Relaxed surfaces of MnO (P63/mmc)

Miller indices refer to the conventional cell with roughly a = 3.6 Å, c = 4.5 Å. A slab's termination, or an adsorbate's site, needn't be the most stable one. Unless it was free, the lattice is the bulk crystal's, which may come from another functional.

A (0001) slab with CO added as an adsorbate (1 C, 16 Mn and 17 O atoms), relaxed in r2SCAN+U with the first 8 atoms held:
34
Lattice="3.682 6.1623 0 -3.682 6.1623 0 0 0 21.0029" pbc="T T F"
O -0.002 2.07 5.908
Mn -0.004 4.15 5.941
O -1.845 5.151 5.909
O 1.838 5.151 5.91
Mn -1.842 7.232 5.941
Mn 1.841 7.233 5.941
O -0.002 8.232 5.908
Mn -0.003 10.312 5.941
Mn -0.003 2.011 8.119
O -0.003 4.094 8.138
Mn -1.845 5.095 8.118
Mn 1.838 5.095 8.117
O -1.841 7.179 8.143
O 1.837 7.179 8.143
Mn -0.003 8.176 8.121
O -0.003 10.257 8.141
O -0.002 1.967 10.361
Mn -0.002 4.05 10.377
O -1.841 5.049 10.355
O 1.835 5.049 10.354
Mn -1.84 7.132 10.387
Mn 1.836 7.132 10.387
O -0.003 8.129 10.383
Mn -0.003 10.207 10.384
Mn -1.848 4.986 12.55
Mn 1.839 4.985 12.549
Mn -0.004 1.915 12.556
O -0.002 3.993 12.594
O -1.854 7.065 12.59
O 1.85 7.064 12.59
Mn -0.004 8.081 12.61
O -0.003 10.173 12.577
C 0.019 7.55 14.917
O 0.04 6.706 15.667

A (0001) slab with H2O added as an adsorbate (2 H, 16 Mn and 17 O atoms), relaxed in r2SCAN+U with the first 8 atoms held:
35
Lattice="3.682 6.1623 0 -3.682 6.1623 0 0 0 21.0029" pbc="T T F"
O -0.002 2.07 5.908
Mn -0.004 4.15 5.941
O -1.845 5.151 5.909
O 1.838 5.151 5.91
Mn -1.842 7.232 5.941
Mn 1.841 7.233 5.941
O -0.002 8.232 5.908
Mn -0.003 10.312 5.941
Mn -0.009 2.001 8.119
Mn -1.835 5.075 8.122
Mn 1.83 5.075 8.126
O 1.842 7.146 8.143
O -1.84 7.158 8.127
Mn 0.001 8.166 8.109
O -0.004 10.25 8.146
O 0.008 4.076 8.151
Mn -1.83 7.135 10.342
O -0.008 8.125 10.332
O -0.005 1.952 10.351
Mn 0.014 4.033 10.433
O 1.817 5.028 10.447
O -1.826 5.055 10.354
Mn 1.82 7.099 10.374
Mn -0.005 10.202 10.377
Mn -0.008 1.712 12.541
Mn -1.929 5.058 12.544
O 0.08 10.093 12.54
O -1.82 7.078 12.584
O 1.811 7.125 12.571
Mn -0.009 8.067 12.567
O -0.327 3.754 12.654
Mn 2.144 5.143 12.756
H 0.219 4.053 13.504
O 1.231 4.465 14.419
H 0.96 5.061 15.12

A (0001) slab with H2O added as an adsorbate (2 H, 16 Mn and 17 O atoms), relaxed in r2SCAN+U with the first 8 atoms held:
35
Lattice="3.682 6.1623 0 -3.682 6.1623 0 0 0 21.0029" pbc="T T F"
O -0.002 2.07 5.908
Mn -0.004 4.15 5.941
O -1.845 5.151 5.909
O 1.838 5.151 5.91
Mn -1.842 7.232 5.941
Mn 1.841 7.233 5.941
O -0.002 8.232 5.908
Mn -0.003 10.312 5.941
Mn -0.006 2.015 8.119
O 0 4.096 8.144
Mn -1.841 5.092 8.118
Mn 1.835 5.094 8.122
O -1.846 7.177 8.137
O 1.839 7.174 8.142
Mn -0.002 8.174 8.116
O -0.004 10.259 8.142
O -0.005 1.969 10.362
Mn 0.005 4.054 10.401
O 1.833 5.044 10.386
O -1.838 5.051 10.354
Mn -1.844 7.136 10.371
Mn 1.834 7.12 10.387
O -0.005 8.125 10.35
Mn -0.006 10.211 10.377
Mn -1.863 5.002 12.538
Mn -0.008 8.076 12.549
Mn -0.009 1.885 12.552
O -0.053 3.963 12.637
Mn 1.907 5.021 12.64
O -1.842 7.074 12.593
O 1.832 7.1 12.593
O 0.027 10.138 12.568
H 0.448 4.346 14.291
O 1.206 4.683 14.833
H 0.9 5.488 15.259

A (0001) slab (16 Mn and 16 O atoms), relaxed in r2SCAN+U with the first 8 atoms held:
32
Lattice="3.682 6.1623 0 -3.682 6.1623 0 0 0 21.0029" pbc="T T F"
O -0.002 2.07 5.908
Mn -0.004 4.15 5.941
O -1.845 5.151 5.909
O 1.838 5.151 5.91
Mn -1.842 7.232 5.941
Mn 1.841 7.233 5.941
O -0.002 8.232 5.908
Mn -0.003 10.312 5.941
Mn -0.003 2.011 8.119
O -0.003 4.094 8.141
Mn -1.843 5.091 8.119
Mn 1.839 5.091 8.117
O -1.844 7.175 8.141
O 1.839 7.176 8.141
Mn -0.002 8.172 8.118
O -0.002 10.256 8.142
O -0.003 1.965 10.362
Mn -0.001 4.049 10.386
O -1.843 5.046 10.362
O 1.839 5.046 10.362
Mn -1.844 7.13 10.384
Mn 1.838 7.129 10.385
O -0.003 8.127 10.362
Mn -0.002 10.211 10.385
Mn -0.003 1.907 12.562
O -0.001 3.99 12.595
Mn -1.842 4.989 12.562
Mn 1.84 4.989 12.563
O -1.844 7.071 12.594
O 1.838 7.07 12.594
Mn -0.003 8.069 12.562
O -0.002 10.151 12.594
